Relaxed surfaces of Cu (Fm-3m)

Miller indices refer to the conventional cell with roughly a = 3.6 Å. A slab's termination, or an adsorbate's site, needn't be the most stable one. Unless it was free, the lattice is the bulk crystal's, which may come from another functional.

A (111) slab with CO added as an adsorbate (CCu35O), relaxed in r2SCAN with the first 21 atoms held:
37
Lattice="-1.2645 6.5707 0 -6.3227 2.1902 0 0 0 22.3999" pbc="T T F"
Cu 0 0 5.845
Cu -3.794 2.19 5.845
Cu -1.265 2.19 5.845
Cu -5.058 4.38 5.845
Cu -2.529 4.38 5.845
Cu -6.323 6.571 5.845
Cu -3.794 6.571 5.845
Cu -2.529 1.46 7.887
Cu -6.323 3.65 7.887
Cu -3.794 3.65 7.887
Cu -1.265 3.65 7.887
Cu -5.058 5.841 7.887
Cu -2.529 5.841 7.887
Cu -6.323 8.031 7.887
Cu -1.265 0.73 9.95
Cu -5.058 2.92 9.95
Cu -2.529 2.92 9.95
Cu -6.323 5.111 9.95
Cu -3.794 5.111 9.95
Cu -1.265 5.111 9.95
Cu -5.058 7.301 9.95
Cu -0.001 0.001 12.006
Cu -3.769 2.184 12.019
Cu -1.265 2.188 12.006
Cu -5.076 4.362 12.019
Cu -2.536 4.404 12.018
Cu -6.322 6.57 11.991
Cu -3.791 6.571 12.007
Cu -3.793 3.65 14.048
Cu -1.271 3.677 14.025
Cu -5.076 5.821 14.026
Cu -6.295 8.024 14.026
Cu -2.532 1.459 14.119
Cu -6.321 3.654 14.119
Cu -2.526 5.837 14.116
C -1.257 0.735 15.534
O -1.261 0.728 16.698

A (111) slab with CO added as an adsorbate (CCu35O), relaxed in r2SCAN with the first 21 atoms held:
37
Lattice="-1.2645 6.5707 0 -6.3227 2.1902 0 0 0 22.3999" pbc="T T F"
Cu 0 0 5.845
Cu -3.794 2.19 5.845
Cu -1.265 2.19 5.845
Cu -5.058 4.38 5.845
Cu -2.529 4.38 5.845
Cu -6.323 6.571 5.845
Cu -3.794 6.571 5.845
Cu -2.529 1.46 7.887
Cu -6.323 3.65 7.887
Cu -3.794 3.65 7.887
Cu -1.265 3.65 7.887
Cu -5.058 5.841 7.887
Cu -2.529 5.841 7.887
Cu -6.323 8.031 7.887
Cu -1.265 0.73 9.95
Cu -5.058 2.92 9.95
Cu -2.529 2.92 9.95
Cu -6.323 5.111 9.95
Cu -3.794 5.111 9.95
Cu -1.265 5.111 9.95
Cu -5.058 7.301 9.95
Cu 0 0 11.976
Cu -3.809 2.191 12.013
Cu -1.258 2.176 12.013
Cu -5.073 4.371 12.018
Cu -2.521 4.393 12.013
Cu -6.323 6.588 12.018
Cu -3.779 6.562 12.018
Cu -2.555 1.465 14.035
Cu -1.257 3.625 14.036
Cu -3.776 3.67 14.035
Cu -5.059 5.84 14.044
Cu -6.327 3.654 14.112
Cu -2.531 5.835 14.112
Cu -6.317 8.031 14.112
C -6.322 2.192 15.528
O -1.264 6.569 16.692

A (111) slab with CO added as an adsorbate (CCu35O), relaxed in r2SCAN with the first 21 atoms held:
37
Lattice="-1.2645 6.5707 0 -6.3227 2.1902 0 0 0 22.3999" pbc="T T F"
Cu 0 0 5.845
Cu -3.794 2.19 5.845
Cu -1.265 2.19 5.845
Cu -5.058 4.38 5.845
Cu -2.529 4.38 5.845
Cu -6.323 6.571 5.845
Cu -3.794 6.571 5.845
Cu -2.529 1.46 7.887
Cu -6.323 3.65 7.887
Cu -3.794 3.65 7.887
Cu -1.265 3.65 7.887
Cu -5.058 5.841 7.887
Cu -2.529 5.841 7.887
Cu -6.323 8.031 7.887
Cu -1.265 0.73 9.95
Cu -5.058 2.92 9.95
Cu -2.529 2.92 9.95
Cu -6.323 5.111 9.95
Cu -3.794 5.111 9.95
Cu -1.265 5.111 9.95
Cu -5.058 7.301 9.95
Cu -6.323 2.208 12.03
Cu -3.796 2.193 11.999
Cu -1.249 2.181 12.03
Cu -5.074 4.372 12.03
Cu -2.529 4.38 11.987
Cu -6.323 6.567 11.999
Cu -3.79 6.572 11.999
Cu -2.548 1.458 14.035
Cu -3.771 3.645 14.032
Cu -1.271 3.673 14.032
Cu -2.545 5.823 14.032
Cu -5.05 5.858 14.035
Cu -6.312 8.016 14.035
Cu -6.323 3.65 14.166
C -6.323 3.65 16.003
O -6.323 3.65 17.143
